Relaxed structures from a DFT study of O at the (11-21)[1-100] symmetric tilt grain boundary in hcp Ru

They can include metastable forms and reference structures, such as a clean host or a free molecule. Learned potentials proposed many of the starting structures, and made any amorphous part.

A slab (ORu160, net moment 1 μB), relaxed in r2SCAN with the first 28 atoms held:
161
Lattice="9.3673 0 0 -4.6836 8.9433 0 0 0 37.85" pbc="T T F"
Ru 1.324 0.808 16.659
Ru 6.008 0.808 16.659
Ru -1.018 5.279 16.659
Ru 3.666 5.279 16.659
Ru -0.171 2.824 17.26
Ru 4.512 2.824 17.26
Ru -2.513 7.295 17.26
Ru 2.17 7.295 17.26
Ru 3.639 0.375 17.881
Ru 8.323 0.375 17.881
Ru 1.298 4.847 17.881
Ru 5.981 4.847 17.881
Ru 2.342 2.521 18.608
Ru 7.025 2.521 18.608
Ru 0 6.993 18.608
Ru 4.683 6.993 18.608
Ru 1.017 0.392 19.326
Ru 5.701 0.392 19.326
Ru -1.324 4.863 19.326
Ru 3.359 4.863 19.326
Ru 0.151 2.844 19.934
Ru 4.834 2.844 19.934
Ru -2.191 7.316 19.934
Ru 2.492 7.316 19.934
Ru 3.34 0.829 20.549
Ru 8.024 0.829 20.549
Ru 0.998 5.301 20.549
Ru 5.682 5.301 20.549
Ru 1.372 4.048 6.491
Ru 6.055 4.048 6.491
Ru -0.97 8.52 6.491
Ru 3.713 8.52 6.491
Ru 2.156 1.632 7.056
Ru 6.84 1.632 7.056
Ru -0.186 6.103 7.056
Ru 4.498 6.103 7.056
Ru -0.954 3.68 7.614
Ru 3.73 3.68 7.614
Ru -3.295 8.152 7.614
Ru 1.388 8.152 7.614
Ru -0.177 1.22 8.222
Ru 4.507 1.22 8.222
Ru -2.519 5.691 8.222
Ru 2.165 5.691 8.222
Ru 1.351 3.26 8.921
Ru 6.035 3.26 8.921
Ru -0.99 7.732 8.921
Ru 3.693 7.732 8.921
Ru 2.139 0.818 9.546
Ru 6.823 0.818 9.547
Ru -0.202 5.289 9.546
Ru 4.481 5.289 9.546
Ru -0.976 2.84 10.199
Ru 3.708 2.84 10.199
Ru -3.318 7.312 10.199
Ru 1.366 7.312 10.199
Ru -0.197 0.406 10.841
Ru 4.487 0.406 10.841
Ru -2.538 4.878 10.841
Ru 2.145 4.878 10.84
Ru 1.364 2.434 11.499
Ru 6.047 2.434 11.499
Ru -0.978 6.906 11.499
Ru 3.706 6.906 11.499
Ru -0.194 4.467 12.13
Ru 4.49 4.467 12.13
Ru -2.536 8.939 12.13
Ru 2.148 8.939 12.13
Ru -0.98 2.031 12.766
Ru 3.703 2.031 12.766
Ru -3.322 6.503 12.766
Ru 1.361 6.503 12.766
Ru 2.146 4.063 13.412
Ru 6.83 4.062 13.412
Ru -0.196 8.534 13.412
Ru 4.488 8.534 13.412
Ru 1.364 1.62 14.065
Ru 6.048 1.619 14.065
Ru -0.978 6.091 14.065
Ru 3.706 6.091 14.066
Ru -0.199 3.651 14.716
Ru 4.485 3.651 14.715
Ru -2.541 8.122 14.715
Ru 2.143 8.122 14.716
Ru 3.701 1.198 15.354
Ru 8.385 1.198 15.355
Ru 1.359 5.67 15.354
Ru 6.043 5.67 15.354
Ru 2.178 3.227 15.995
Ru 6.861 3.227 15.995
Ru -0.164 7.698 15.995
Ru 4.519 7.698 15.995
Ru 2.49 3.247 21.213
Ru 7.174 3.247 21.212
Ru 0.148 7.72 21.213
Ru 4.832 7.719 21.213
Ru 0.962 1.222 21.851
Ru 5.646 1.222 21.85
Ru -1.38 5.693 21.85
Ru 3.303 5.694 21.85
Ru 0.178 3.672 22.488
Ru 4.861 3.672 22.487
Ru -2.165 8.144 22.488
Ru 2.52 8.143 22.487
Ru 3.299 1.64 23.141
Ru 7.983 1.64 23.142
Ru 0.956 6.111 23.142
Ru 5.64 6.111 23.14
Ru 2.517 4.081 23.79
Ru 7.201 4.082 23.789
Ru 0.175 8.552 23.787
Ru 4.859 8.552 23.789
Ru 0.956 2.055 24.436
Ru 5.641 2.053 24.434
Ru -1.385 6.524 24.435
Ru 3.298 6.523 24.436
Ru 2.513 0.02 25.075
Ru 7.199 0.022 25.075
Ru 0.173 4.49 25.078
Ru 4.857 4.492 25.075
Ru 3.301 2.457 25.721
Ru 7.983 2.457 25.721
Ru 0.959 6.927 25.716
Ru 5.639 6.927 25.717
Ru 4.861 0.425 26.348
Ru 0.177 0.424 26.353
Ru -2.166 4.896 26.352
Ru 2.519 4.896 26.356
Ru 0.961 2.868 27.011
Ru 5.635 2.871 27.011
Ru -1.385 7.34 27.007
Ru 3.295 7.342 27.01
Ru 2.517 0.834 27.645
Ru 7.193 0.833 27.65
Ru 0.175 5.308 27.653
Ru 4.859 5.296 27.653
Ru -1.38 3.277 28.316
Ru 3.285 3.28 28.314
Ru -3.728 7.757 28.294
Ru 0.949 7.762 28.297
Ru 0.199 1.246 28.928
Ru 4.855 1.25 28.913
Ru -2.182 5.731 28.922
Ru 2.507 5.71 28.933
Ru 0.943 3.693 29.638
Ru 5.683 3.668 29.614
Ru -1.37 8.171 29.62
Ru 3.316 8.16 29.609
Ru 7.258 1.67 30.247
Ru 0.201 6.148 30.223
Ru 4.87 6.134 30.213
Ru 2.508 1.665 30.336
Ru -1.388 4.127 30.796
Ru 3.367 4.092 30.819
Ru -3.738 8.524 30.801
Ru 0.97 8.583 30.785
Ru 4.853 2.005 31.344
Ru 2.523 6.54 31.341
Ru 0.104 2.017 31.359
Ru -2.153 6.534 31.356
O 3.064 2.544 32.075

A slab (ORu160, net moment 0.9 μB), relaxed in r2SCAN with the first 28 atoms held:
161
Lattice="9.3673 0 0 -4.6836 8.9433 0 0 0 37.85" pbc="T T F"
Ru 1.324 0.808 16.659
Ru 6.008 0.808 16.659
Ru -1.018 5.279 16.659
Ru 3.666 5.279 16.659
Ru -0.171 2.824 17.26
Ru 4.512 2.824 17.26
Ru -2.513 7.295 17.26
Ru 2.17 7.295 17.26
Ru 3.639 0.375 17.881
Ru 8.323 0.375 17.881
Ru 1.298 4.847 17.881
Ru 5.981 4.847 17.881
Ru 2.342 2.521 18.608
Ru 7.025 2.521 18.608
Ru 0 6.993 18.608
Ru 4.683 6.993 18.608
Ru 1.017 0.392 19.326
Ru 5.701 0.392 19.326
Ru -1.324 4.863 19.326
Ru 3.359 4.863 19.326
Ru 0.151 2.844 19.934
Ru 4.834 2.844 19.934
Ru -2.191 7.316 19.934
Ru 2.492 7.316 19.934
Ru 3.34 0.829 20.549
Ru 8.024 0.829 20.549
Ru 0.998 5.301 20.549
Ru 5.682 5.301 20.549
O 1.911 0.083 5.774
Ru 1.37 4.077 6.508
Ru 6.061 4.072 6.493
Ru -0.984 8.486 6.505
Ru 3.634 8.498 6.49
Ru 2.215 1.63 7.03
Ru 4.476 6.063 7.047
Ru 6.827 1.665 7.053
Ru -0.182 6.121 7.064
Ru -3.33 8.147 7.513
Ru -0.952 3.687 7.626
Ru 3.716 3.672 7.636
Ru 1.421 8.152 7.602
Ru -0.21 1.231 8.21
Ru 4.53 1.207 8.234
Ru -2.523 5.709 8.228
Ru 2.163 5.698 8.239
Ru 1.354 3.248 8.915
Ru 6.032 3.269 8.926
Ru -0.982 7.731 8.936
Ru 3.729 7.728 8.92
Ru 2.13 0.818 9.536
Ru 6.833 0.815 9.535
Ru -0.206 5.3 9.553
Ru 4.485 5.294 9.556
Ru -0.979 2.846 10.197
Ru 3.705 2.833 10.197
Ru -3.321 7.315 10.205
Ru 1.355 7.314 10.2
Ru -0.192 0.405 10.839
Ru 4.482 0.408 10.839
Ru -2.537 4.877 10.842
Ru 2.143 4.879 10.84
Ru 1.365 2.436 11.495
Ru 6.047 2.435 11.498
Ru -0.977 6.908 11.504
Ru 3.706 6.907 11.498
Ru -0.194 4.467 12.131
Ru 4.487 4.467 12.129
Ru -2.535 8.94 12.126
Ru 2.147 8.94 12.125
Ru -0.98 2.03 12.764
Ru 3.704 2.031 12.767
Ru -3.324 6.503 12.768
Ru 1.362 6.505 12.768
Ru 2.145 4.061 13.411
Ru 6.83 4.063 13.412
Ru -0.196 8.535 13.413
Ru 4.487 8.536 13.411
Ru 1.363 1.62 14.064
Ru 6.048 1.62 14.065
Ru -0.978 6.091 14.067
Ru 3.706 6.091 14.066
Ru 4.485 3.65 14.717
Ru -0.2 3.65 14.715
Ru -2.541 8.122 14.716
Ru 2.143 8.122 14.715
Ru 3.701 1.198 15.354
Ru 8.385 1.198 15.353
Ru 1.36 5.669 15.354
Ru 6.043 5.67 15.353
Ru 2.178 3.227 15.995
Ru 6.861 3.227 15.995
Ru -0.164 7.698 15.995
Ru 4.519 7.698 15.995
Ru 2.49 3.248 21.213
Ru 7.174 3.248 21.212
Ru 0.148 7.72 21.212
Ru 4.832 7.72 21.212
Ru 0.962 1.222 21.85
Ru 5.645 1.222 21.85
Ru -1.38 5.693 21.85
Ru 3.304 5.693 21.85
Ru 0.177 3.672 22.487
Ru 4.861 3.672 22.487
Ru -2.164 8.143 22.487
Ru 2.519 8.144 22.487
Ru 3.299 1.64 23.142
Ru 7.982 1.64 23.141
Ru 0.957 6.112 23.141
Ru 5.64 6.112 23.142
Ru 2.517 4.081 23.789
Ru 7.201 4.081 23.789
Ru 0.176 8.552 23.789
Ru 4.859 8.553 23.789
Ru 0.957 2.053 24.435
Ru 5.641 2.053 24.436
Ru -1.384 6.524 24.435
Ru 3.299 6.524 24.435
Ru 2.515 0.02 25.076
Ru 7.199 0.02 25.077
Ru 0.173 4.492 25.076
Ru 4.857 4.492 25.076
Ru 3.3 2.456 25.716
Ru 7.984 2.456 25.716
Ru 0.958 6.927 25.716
Ru 5.642 6.927 25.716
Ru 0.177 0.423 26.352
Ru 4.86 0.423 26.352
Ru -2.165 4.895 26.352
Ru 2.519 4.895 26.352
Ru 0.956 2.869 27.009
Ru 5.64 2.869 27.009
Ru -1.386 7.34 27.009
Ru 3.298 7.34 27.009
Ru 2.52 0.831 27.651
Ru 7.203 0.831 27.65
Ru 0.178 5.302 27.65
Ru 4.861 5.302 27.651
Ru -1.39 3.28 28.304
Ru 3.294 3.28 28.304
Ru -3.732 7.751 28.304
Ru 0.952 7.751 28.304
Ru 0.163 1.251 28.927
Ru 4.846 1.251 28.927
Ru -2.179 5.722 28.928
Ru 2.505 5.722 28.927
Ru 0.976 3.681 29.626
Ru 5.66 3.681 29.626
Ru -1.366 8.153 29.626
Ru 3.318 8.153 29.626
Ru 2.542 1.669 30.234
Ru 7.225 1.669 30.234
Ru 0.2 6.141 30.234
Ru 4.884 6.141 30.235
Ru -1.375 4.093 30.793
Ru 3.309 4.093 30.793
Ru -3.717 8.565 30.793
Ru 0.967 8.565 30.793
Ru 0.183 2.039 31.359
Ru 4.867 2.039 31.359
Ru -2.159 6.511 31.359
Ru 2.525 6.511 31.359
